Relaxed structures from a DFT study of interstitial H in amorphous Ga2O3

They can include metastable forms and reference structures, such as a clean host or a free molecule. Learned potentials proposed many of the starting structures, and made any amorphous part.

A periodic cell (72 Ga, 1 H and 108 O atoms, charge -1), relaxed in HSE06:
181
Lattice="12.8654 0 0 0 12.8654 0 0 0 12.8654" pbc="T T T"
Ga 8.786 3.418 0.013
O 2.206 9.565 0.019
O 7.489 4.746 0.104
O 12.74 12.042 0.068
Ga 10.64 6.237 0.196
O 4.966 11.286 0.192
O 6.415 7.133 0.27
Ga 6.795 11.237 0.435
O 3.321 0.894 0.493
Ga 5.756 4.224 0.514
Ga 1.817 2.017 0.645
O 1.756 6.286 0.638
O 12.209 9.254 0.586
Ga 7.005 1.329 0.74
Ga 7.891 6.488 1.025
Ga 2.184 8.054 1.04
O 9.821 10.104 1.108
Ga 11.442 11.14 1.109
O 2.456 3.757 1.172
Ga 5.272 8.227 1.156
O 12.685 4.216 1.408
O 8.322 2.371 1.473
Ga 4.262 12.459 1.55
Ga 11.594 1.47 1.779
O 10.682 12.732 1.848
O 5.92 0.472 1.963
O 0.583 1.568 1.988
O 10.93 6.261 1.983
O 3.717 7.75 1.96
Ga 1.423 5.189 2.107
O 6.09 9.489 2.139
O 7.663 11.451 2.112
O 5.303 4.005 2.306
Ga 12.284 8.884 2.418
Ga 8.502 9.865 2.483
O 8.269 5.571 2.571
O 8.366 8.051 2.591
O 1.172 8.379 2.643
O 10.701 2.812 2.7
Ga 11.569 4.616 2.842
O 12.269 10.734 2.796
O 3.792 11.113 2.825
O 5.838 6.679 3.037
O 3.608 0.742 3.184
Ga 3.53 3.615 3.155
Ga 6.68 4.886 3.338
O 2.971 5.419 3.273
Ga 9.851 6.807 3.428
Ga 8.989 2.471 3.47
Ga 9.902 12.343 3.493
Ga 6.849 12.679 3.457
O 0.285 5.447 3.589
O 8.524 0.645 3.744
H 4.413 0.958 3.694
Ga 1.459 1.958 3.669
Ga 4.094 6.913 3.658
O 11.141 8.302 3.735
Ga 5.187 9.943 3.681
O 9.455 10.619 3.927
O 7.393 3.253 3.957
Ga 7.234 7.397 4.144
Ga 2.847 12.086 4.122
O 1.24 0.158 4.213
O 10.498 5.154 4.232
Ga 2.019 8.989 4.189
O 3.84 8.781 4.325
Ga 12.831 11.632 4.365
O 11.351 0.033 4.482
O 6.086 11.361 4.54
O 1.623 10.663 4.741
O 5.829 0.906 4.79
O 12.846 2.536 4.821
O 4.465 3.563 4.884
O 8.957 7.396 4.948
O 6.39 8.818 4.907
Ga 10.489 9.521 5.013
Ga 6.103 2.634 5.137
O 6.836 5.703 5.062
O 9.921 2.635 5.299
Ga 0.611 6.191 5.261
O 1.647 7.695 5.445
Ga 11.402 1.548 5.518
O 4.067 6.521 5.566
O 11.95 10.496 5.669
O 3.644 12.161 5.822
Ga 10.482 4.385 5.869
O 1.719 4.776 5.997
Ga 3.618 4.808 5.979
Ga 5.489 12.335 6.061
O 12.006 6.456 6.311
Ga 0.674 3.324 6.353
Ga 7.487 5.007 6.594
O 9.634 9.199 6.577
O 6.786 3.28 6.668
Ga 3.205 7.754 6.689
Ga 6.389 8.868 6.702
O 9.267 5.37 6.815
Ga 9.246 7.291 6.809
O 11.838 3.744 6.987
O 1.508 1.904 7.127
Ga 2.552 11.34 7.056
O 11.609 0.778 7.241
O 2.974 9.544 7.232
O 8.894 11.932 7.202
Ga 12.505 10.448 7.425
O 6.008 10.523 7.401
O 6.285 0.155 7.545
O 7.516 7.636 7.469
O 0.861 11.82 7.607
O 4.135 4.598 7.715
O 4.993 8.117 7.793
Ga 10.12 0.033 8.013
Ga 12.061 7.113 8.022
O 0.187 8.778 7.995
Ga 5.748 3.631 8.215
O 2.393 6.94 8.206
Ga 7.416 11.624 8.238
O 4.635 2.096 8.269
Ga 2.869 2.37 8.298
O 6.747 5.235 8.268
O 10.313 7.665 8.412
Ga 9.718 9.455 8.418
Ga 0.285 0.831 8.502
O 3.658 11.7 8.527
O 11.017 10.842 8.601
Ga 4.38 9.882 8.666
Ga 6.135 6.882 8.772
Ga 11.619 3.928 8.87
O 12.393 5.631 9.124
Ga 5.981 0.974 9.221
O 2.171 3.828 9.154
Ga 3.133 5.49 9.213
Ga 1.693 8.433 9.158
O 8.173 10.04 9.206
O 9.891 3.974 9.314
O 9.557 1.023 9.414
O 12.66 2.492 9.386
O 6.897 2.623 9.378
O 2.039 1.089 9.481
Ga 8.732 2.699 9.694
O 4.765 6.128 9.9
O 3.064 9.297 9.932
O 7.294 12.589 9.876
Ga 3.173 12.603 10.019
O 12.367 12.777 10.012
O 5.341 10.273 10.282
O 6.716 7.664 10.376
O 0.523 7.793 10.393
Ga 11.364 11.152 10.448
Ga 6.96 9.477 10.51
O 4.665 0.7 10.591
Ga 1.298 2.855 10.553
Ga 0.367 5.982 10.8
O 2.243 5.789 10.89
O 0.046 10.242 10.905
Ga 8.698 0.259 11.08
O 10.505 9.366 11.065
O 0.209 4.204 11.421
O 2.707 11.582 11.434
O 8.632 2.196 11.509
Ga 5.33 6.879 11.531
O 10.329 12.256 11.549
O 2.989 3.093 11.616
Ga 12.201 8.607 11.606
Ga 3.871 10.02 11.63
Ga 12.127 0.587 11.735
O 0.838 1.661 11.976
Ga 4.24 1.793 11.984
O 11.966 6.772 12.018
O 7.628 9.897 12.203
Ga 1.163 10.906 12.19
O 4.494 8.396 12.284
Ga 2.812 4.907 12.425
O 4.604 5.336 12.519
Ga 9.33 9.177 12.463
O 7.557 12.795 12.574
O 5.775 2.468 12.733
Ga 11.961 3.609 12.695
O 10.299 4.454 12.685
O 11.291 1.886 12.837
O 9.194 7.335 12.825

A periodic cell (72 Ga, 1 H and 108 O atoms, charge -1), relaxed in r2SCAN:
181
Lattice="12.8654 0 0 0 12.8654 0 0 0 12.8654" pbc="T T T"
Ga 8.877 3.389 0.001
O 7.64 4.799 0.029
O 12.589 12.059 0.047
Ga 10.718 6.239 0.159
O 4.937 11.118 0.226
O 6.476 7.165 0.316
Ga 5.897 4.309 0.385
Ga 6.761 11.288 0.438
O 12.039 9.26 0.487
O 3.435 1.046 0.565
O 1.763 6.287 0.633
Ga 6.931 1.371 0.806
O 2.603 3.894 1.041
Ga 7.981 6.518 1.019
Ga 2.189 8.021 1.034
Ga 11.173 11.207 0.959
Ga 1.95 2.105 1.069
O 9.668 10.072 1.103
Ga 5.324 8.292 1.164
O 2.076 11.624 1.227
Ga 3.986 12.252 1.325
O 8.329 2.386 1.479
O 12.831 4.046 1.504
H 1.444 12.293 1.533
Ga 11.538 1.404 1.797
O 10.494 12.749 1.864
O 5.769 0.531 1.958
O 11.025 6.228 1.955
O 3.743 7.856 1.985
O 0.512 1.223 2.088
Ga 1.505 5.173 2.099
O 7.606 11.528 2.132
O 5.529 4.081 2.196
Ga 12.187 8.883 2.298
O 6.125 9.495 2.273
Ga 8.344 9.872 2.489
O 8.401 5.568 2.551
O 8.375 8.032 2.631
O 1.127 8.476 2.569
O 10.723 2.815 2.691
O 12.097 10.733 2.65
Ga 11.631 4.6 2.841
O 2.642 2.4 2.987
Ga 3.86 3.776 2.976
O 5.886 6.699 3.081
O 4.007 11.531 3.086
O 3.062 5.445 3.223
Ga 6.814 4.944 3.347
Ga 9.913 6.804 3.419
Ga 6.698 12.76 3.445
Ga 9.009 2.46 3.457
Ga 9.773 12.304 3.533
O 0.35 5.43 3.594
Ga 4.131 6.992 3.646
O 11.16 8.283 3.703
O 8.455 0.671 3.803
Ga 1.376 1.319 3.799
Ga 5.223 10.06 3.805
O 7.448 3.289 3.979
O 9.359 10.557 3.965
Ga 1.961 9.067 4.128
O 10.564 5.174 4.243
Ga 7.285 7.459 4.183
Ga 2.723 12.223 4.214
O 3.794 8.936 4.335
Ga 12.509 11.334 4.316
O 11.377 12.852 4.455
O 1.437 10.81 4.578
O 6.203 11.402 4.673
O 5.726 0.961 4.799
O 4.564 3.68 4.776
O 0.132 2.252 4.86
O 9.094 7.577 5.013
O 6.389 8.834 4.963
Ga 6.127 2.661 5.115
O 7.018 5.766 5.074
Ga 10.237 9.316 5.084
O 10.002 2.641 5.288
Ga 0.634 6.193 5.271
O 1.657 7.729 5.366
O 4.099 6.571 5.515
Ga 11.407 1.493 5.605
O 11.772 10.355 5.68
Ga 10.574 4.408 5.894
O 1.782 4.725 5.916
Ga 3.678 4.837 5.932
O 3.584 12.162 5.88
Ga 5.449 12.44 6.062
Ga 0.791 3.246 6.317
O 12.063 6.369 6.392
Ga 7.553 5.013 6.643
Ga 3.224 7.797 6.632
O 6.802 3.3 6.656
O 9.339 5.395 6.817
Ga 6.422 8.84 6.76
O 11.936 3.61 6.93
O 9.691 9.182 6.853
Ga 9.301 7.302 6.952
O 8.851 11.976 7.142
O 1.567 1.828 7.169
O 2.955 9.575 7.209
Ga 2.533 11.382 7.18
O 11.61 0.718 7.313
Ga 12.407 10.454 7.413
O 7.51 7.546 7.48
O 6.01 10.454 7.507
O 6.249 0.119 7.586
O 0.803 11.822 7.63
O 4.194 4.607 7.667
O 4.973 8.071 7.763
O 0.191 8.802 7.831
O 2.362 6.917 8.09
Ga 12.125 7.068 8.132
Ga 10.137 12.736 8.076
Ga 5.8 3.596 8.237
Ga 7.433 11.579 8.231
O 4.659 2.094 8.33
O 6.81 5.188 8.332
Ga 2.898 2.367 8.353
Ga 0.309 0.812 8.567
O 10.363 7.524 8.576
Ga 4.407 9.866 8.641
O 3.66 11.703 8.599
O 11.021 10.904 8.692
Ga 11.669 3.804 8.834
Ga 6.134 6.842 8.771
Ga 9.826 9.322 8.8
Ga 1.655 8.435 9.017
O 9.906 3.795 9.109
O 2.131 3.872 9.072
Ga 3.142 5.508 9.145
O 12.407 5.478 9.121
Ga 5.992 0.922 9.279
O 8.174 9.998 9.251
O 6.96 2.542 9.371
O 9.626 0.844 9.523
O 12.723 2.447 9.501
O 2.075 1.094 9.574
Ga 8.798 2.55 9.696
O 3.054 9.179 9.843
O 4.761 6.128 9.879
O 7.281 12.508 9.898
O 0.299 7.734 10.061
Ga 3.214 12.591 10.125
O 12.417 12.825 10.158
O 5.275 10.233 10.296
O 6.733 7.657 10.371
Ga 6.915 9.495 10.528
Ga 1.428 2.899 10.615
Ga 11.443 11.238 10.561
O 4.7 0.688 10.681
Ga 0.382 5.958 10.746
O 2.257 5.911 10.826
O 10.457 9.237 10.892
O 0.082 10.255 11.001
Ga 8.69 0.138 11.137
O 3.184 3.254 11.395
O 2.696 11.48 11.433
O 8.727 2.145 11.524
O 0.347 4.228 11.494
Ga 5.377 6.897 11.52
Ga 12.224 8.605 11.517
Ga 3.735 9.852 11.522
O 10.119 11.888 11.671
Ga 12.482 0.717 11.832
Ga 4.263 1.903 11.994
O 12.088 6.783 12.02
O 1.068 1.804 12.202
O 7.578 9.894 12.222
Ga 2.86 4.977 12.335
O 4.535 8.375 12.295
Ga 9.321 9.204 12.382
O 4.665 5.411 12.499
Ga 1.209 10.911 12.462
O 2.086 9.273 12.614
O 7.468 12.847 12.586
O 5.854 2.553 12.662
Ga 12.093 3.581 12.743
O 10.423 4.428 12.683
O 11.38 1.862 12.838
O 9.274 7.35 12.808

A periodic cell (72 Ga, 1 H and 108 O atoms, charge -1), relaxed in HSE06:
181
Lattice="12.8654 0 0 0 12.8654 0 0 0 12.8654" pbc="T T T"
O 12.588 12.056 0.047
O 7.631 4.803 0.051
Ga 10.699 6.239 0.165
O 4.945 11.135 0.222
O 6.457 7.16 0.324
Ga 5.892 4.308 0.397
Ga 6.764 11.288 0.434
O 12.058 9.256 0.514
O 3.442 1.049 0.562
O 1.759 6.288 0.635
Ga 6.934 1.365 0.795
O 2.584 3.897 1.04
Ga 7.969 6.536 1.023
Ga 2.186 8.02 1.036
Ga 11.219 11.19 1.002
Ga 1.957 2.105 1.057
O 9.691 10.09 1.093
Ga 5.309 8.297 1.16
O 2.08 11.64 1.209
Ga 3.99 12.253 1.322
O 8.328 2.383 1.467
O 12.815 4.057 1.498
H 1.452 12.303 1.519
Ga 11.542 1.414 1.789
O 10.535 12.741 1.889
O 5.788 0.522 1.954
O 11.007 6.222 1.958
O 3.738 7.83 1.973
O 0.514 1.245 2.08
Ga 1.501 5.172 2.095
O 7.604 11.508 2.128
O 5.523 4.091 2.206
Ga 12.2 8.868 2.317
O 6.096 9.498 2.263
Ga 8.386 9.885 2.484
O 8.389 5.603 2.561
O 8.366 8.057 2.635
O 1.136 8.47 2.581
O 10.72 2.811 2.691
O 12.114 10.715 2.68
Ga 11.628 4.607 2.838
O 2.652 2.398 2.981
Ga 3.858 3.779 2.988
O 5.882 6.701 3.089
O 3.996 11.54 3.081
O 3.058 5.441 3.222
Ga 9.006 2.452 3.439
Ga 6.813 4.957 3.35
Ga 9.904 6.794 3.425
Ga 6.71 12.752 3.436
O 0.351 5.431 3.588
Ga 4.128 6.99 3.642
Ga 9.801 12.31 3.551
O 11.149 8.276 3.699
O 8.468 0.663 3.785
Ga 1.375 1.331 3.788
Ga 5.218 10.061 3.794
O 7.459 3.301 3.968
O 9.384 10.564 3.965
Ga 1.97 9.062 4.138
O 10.565 5.165 4.245
Ga 7.279 7.473 4.175
Ga 2.717 12.224 4.21
O 3.797 8.928 4.305
Ga 12.52 11.316 4.345
O 11.393 12.829 4.488
O 1.446 10.803 4.584
O 6.181 11.412 4.665
O 5.755 0.976 4.788
O 4.562 3.681 4.782
O 0.136 2.244 4.87
O 9.092 7.574 5.007
O 6.389 8.841 4.967
Ga 6.136 2.678 5.102
O 7.015 5.777 5.072
Ga 10.241 9.307 5.083
O 10.009 2.62 5.287
Ga 0.643 6.19 5.264
O 1.659 7.729 5.374
O 4.079 6.571 5.514
Ga 11.418 1.483 5.611
O 11.79 10.322 5.695
Ga 10.551 4.382 5.885
O 1.779 4.718 5.912
Ga 3.674 4.839 5.935
O 3.576 12.189 5.878
Ga 5.438 12.47 6.037
Ga 0.783 3.248 6.322
O 12.077 6.382 6.378
O 6.799 3.32 6.642
Ga 7.54 5.036 6.644
Ga 3.221 7.79 6.648
O 9.332 5.391 6.804
Ga 6.418 8.822 6.761
O 9.675 9.178 6.841
O 11.931 3.627 6.93
Ga 9.294 7.299 6.944
O 1.558 1.837 7.178
O 2.997 9.581 7.179
Ga 2.545 11.376 7.176
O 8.854 11.973 7.164
O 11.612 0.717 7.32
Ga 12.424 10.436 7.428
O 7.508 7.53 7.476
O 6.028 10.422 7.535
O 6.231 0.096 7.576
O 0.813 11.805 7.621
O 4.19 4.608 7.667
O 4.977 8.053 7.765
O 0.2 8.786 7.87
O 2.368 6.914 8.107
Ga 12.121 7.064 8.106
Ga 10.138 12.743 8.083
Ga 5.795 3.595 8.22
Ga 7.426 11.571 8.231
O 4.656 2.094 8.31
O 6.795 5.188 8.328
Ga 2.894 2.354 8.36
Ga 0.308 0.821 8.572
O 10.369 7.538 8.554
Ga 4.417 9.863 8.633
O 3.661 11.694 8.598
O 11.03 10.892 8.689
Ga 11.674 3.822 8.836
Ga 6.125 6.836 8.781
Ga 9.822 9.33 8.778
O 9.918 3.806 9.131
O 2.149 3.86 9.084
O 12.412 5.5 9.121
Ga 1.655 8.406 9.056
Ga 3.143 5.499 9.155
Ga 5.99 0.926 9.258
O 6.958 2.543 9.346
O 8.182 9.994 9.264
O 9.605 0.865 9.504
O 12.731 2.46 9.487
O 2.072 1.081 9.568
Ga 8.792 2.567 9.688
O 3.056 9.187 9.828
O 4.754 6.127 9.889
O 7.273 12.517 9.883
O 0.324 7.744 10.123
Ga 3.218 12.586 10.117
O 12.406 12.833 10.157
O 5.278 10.214 10.294
O 6.726 7.65 10.375
Ga 6.918 9.485 10.53
Ga 1.42 2.906 10.619
Ga 11.438 11.238 10.56
O 4.692 0.705 10.66
O 2.246 5.885 10.832
Ga 0.37 5.962 10.763
O 10.466 9.236 10.909
O 0.072 10.264 11.02
Ga 8.68 0.145 11.117
O 3.172 3.246 11.412
O 2.702 11.471 11.421
O 8.711 2.159 11.512
O 0.315 4.222 11.481
Ga 5.372 6.894 11.525
Ga 12.22 8.61 11.54
Ga 3.734 9.845 11.508
O 10.101 11.9 11.627
Ga 12.48 0.714 11.834
Ga 4.266 1.902 11.989
O 12.066 6.782 12.029
O 1.064 1.801 12.196
O 7.582 9.893 12.221
Ga 2.862 4.974 12.341
O 4.535 8.376 12.289
Ga 9.325 9.217 12.382
O 4.665 5.401 12.495
Ga 1.217 10.913 12.455
O 2.095 9.279 12.625
O 7.472 12.845 12.579
O 5.848 2.554 12.672
Ga 12.077 3.588 12.744
O 10.409 4.429 12.691
O 11.385 1.864 12.835
O 9.267 7.362 12.824
Ga 8.862 3.395 12.858

A periodic cell (72 Ga and 108 O atoms), relaxed in r2SCAN:
180
Lattice="12.8654 0 0 0 12.8654 0 0 0 12.8654" pbc="T T T"
O 2.111 9.472 0.061
O 12.79 12.01 0.132
Ga 10.763 6.269 0.165
O 6.463 7.234 0.314
Ga 1.614 11.238 0.305
O 5.073 11.166 0.255
Ga 5.907 4.286 0.364
O 11.886 9.203 0.437
Ga 6.888 11.286 0.385
O 3.555 1.071 0.458
Ga 7.099 1.424 0.682
O 1.873 6.267 0.685
Ga 11.169 11.162 0.812
Ga 1.989 1.945 0.881
Ga 7.964 6.532 1.018
O 9.582 10.086 1.048
O 2.55 3.745 1.088
Ga 2.226 8.014 1.126
Ga 5.301 8.289 1.241
O 8.427 2.461 1.43
Ga 4.324 12.451 1.359
O 12.793 4.091 1.489
Ga 11.457 1.381 1.728
O 10.476 12.708 1.757
O 5.916 0.732 1.867
O 2.491 11.854 1.868
O 0.481 1.353 2.035
O 11.054 6.281 1.964
Ga 1.494 5.108 2.079
O 7.582 11.52 2.147
O 5.558 3.995 2.172
O 3.742 7.876 2.209
Ga 12.1 8.849 2.255
O 6.212 9.402 2.354
O 8.44 5.521 2.509
Ga 8.323 9.83 2.457
O 8.376 7.975 2.623
O 1.047 8.434 2.583
O 12.044 10.701 2.559
O 10.765 2.8 2.698
Ga 11.605 4.638 2.834
Ga 3.928 3.594 2.968
O 5.926 6.591 3.011
O 2.824 2.106 3.11
O 4.706 11.828 3.11
O 3.066 5.234 3.198
Ga 6.878 4.881 3.319
Ga 9.024 2.444 3.424
Ga 9.889 6.816 3.425
Ga 9.688 12.279 3.405
Ga 6.613 12.746 3.422
Ga 1.135 1.975 3.595
O 0.381 5.356 3.618
Ga 4.175 6.672 3.557
O 8.435 0.679 3.728
O 11.13 8.284 3.723
Ga 3.021 11.553 3.814
Ga 5.432 10.091 3.89
O 9.341 10.537 3.918
O 7.479 3.264 3.98
Ga 1.844 9.081 4.135
Ga 7.255 7.421 4.192
O 3.574 9.731 4.167
Ga 12.399 11.363 4.213
O 11.327 0.039 4.338
O 10.566 5.193 4.251
O 1.322 10.935 4.458
O 5.739 0.984 4.777
O 4.609 3.686 4.781
O 6.412 11.374 4.858
O 0.085 2.302 4.961
O 9.034 7.589 5.012
O 6.186 8.684 4.997
Ga 6.177 2.661 5.142
O 6.993 5.732 5.062
Ga 10.204 9.338 5.087
O 9.974 2.641 5.271
Ga 0.648 6.185 5.284
O 1.692 7.738 5.349
O 4.043 6.613 5.427
Ga 11.317 1.445 5.601
O 11.731 10.402 5.631
O 3.51 12.189 5.67
Ga 10.535 4.388 5.89
O 1.8 4.71 5.924
Ga 3.704 4.839 5.931
Ga 5.385 12.474 5.994
O 12.115 6.363 6.425
Ga 0.771 3.301 6.475
O 6.828 3.324 6.675
Ga 7.534 5.064 6.681
Ga 3.2 7.776 6.707
O 9.33 5.41 6.803
Ga 6.346 8.763 6.806
O 11.887 3.603 6.949
O 9.667 9.185 6.854
Ga 9.286 7.313 6.952
Ga 2.549 11.422 7.059
O 8.814 12.013 7.124
O 1.553 1.81 7.165
O 2.998 9.598 7.175
O 11.576 0.69 7.286
Ga 12.402 10.483 7.355
O 7.47 7.471 7.461
O 6.155 0.023 7.58
O 5.975 10.342 7.617
O 0.811 11.845 7.553
O 4.23 4.692 7.662
O 4.907 7.971 7.787
O 0.188 8.846 7.783
O 2.307 6.939 8.129
Ga 10.127 12.685 8.084
Ga 5.805 3.588 8.245
Ga 12.13 7.027 8.183
Ga 7.413 11.528 8.19
O 4.667 2.099 8.263
Ga 2.91 2.321 8.336
O 6.821 5.162 8.4
Ga 0.323 0.767 8.518
O 10.354 7.502 8.555
O 11.003 10.911 8.648
O 3.563 11.7 8.604
Ga 4.337 9.883 8.676
Ga 11.592 3.726 8.847
Ga 6.082 6.79 8.822
Ga 9.832 9.296 8.825
O 9.826 3.732 9.037
O 2.138 3.85 9.026
O 12.336 5.373 9.148
Ga 1.547 8.514 9.056
Ga 5.995 0.862 9.244
Ga 3.114 5.518 9.156
O 8.16 9.966 9.223
O 6.935 2.483 9.364
O 12.715 2.402 9.464
O 9.686 0.81 9.559
O 2.093 1.087 9.568
Ga 8.758 2.499 9.697
O 4.724 6.088 9.949
O 0.199 7.607 9.928
O 2.97 9.201 9.9
O 7.33 12.475 9.873
O 12.491 12.765 10.107
Ga 3.168 12.553 10.179
O 6.643 7.679 10.389
O 5.193 10.21 10.357
Ga 6.876 9.516 10.489
Ga 11.591 11.15 10.483
O 4.704 0.657 10.619
Ga 1.426 2.842 10.562
Ga 0.359 5.88 10.723
O 2.228 5.887 10.846
O 10.413 9.193 10.844
O 0.136 10.082 10.798
Ga 8.81 0.083 11.11
O 3.184 3.248 11.382
O 8.752 2.165 11.53
O 0.406 4.16 11.522
Ga 12.214 8.587 11.471
Ga 5.316 6.915 11.574
Ga 3.66 9.852 11.585
O 2.732 11.556 11.64
O 10.376 11.903 11.723
Ga 12.509 0.585 11.807
Ga 4.358 1.935 11.885
O 12.17 6.774 12.043
O 1.118 1.667 12.105
O 7.603 9.892 12.154
Ga 2.85 4.924 12.341
O 4.368 8.326 12.421
Ga 9.317 9.143 12.353
O 5.955 2.573 12.532
O 4.635 5.41 12.582
O 7.658 12.825 12.574
Ga 12.091 3.555 12.728
O 10.464 4.46 12.652
O 11.438 1.819 12.776
Ga 8.894 3.479 12.806
O 9.277 7.31 12.791
O 7.622 4.849 12.856
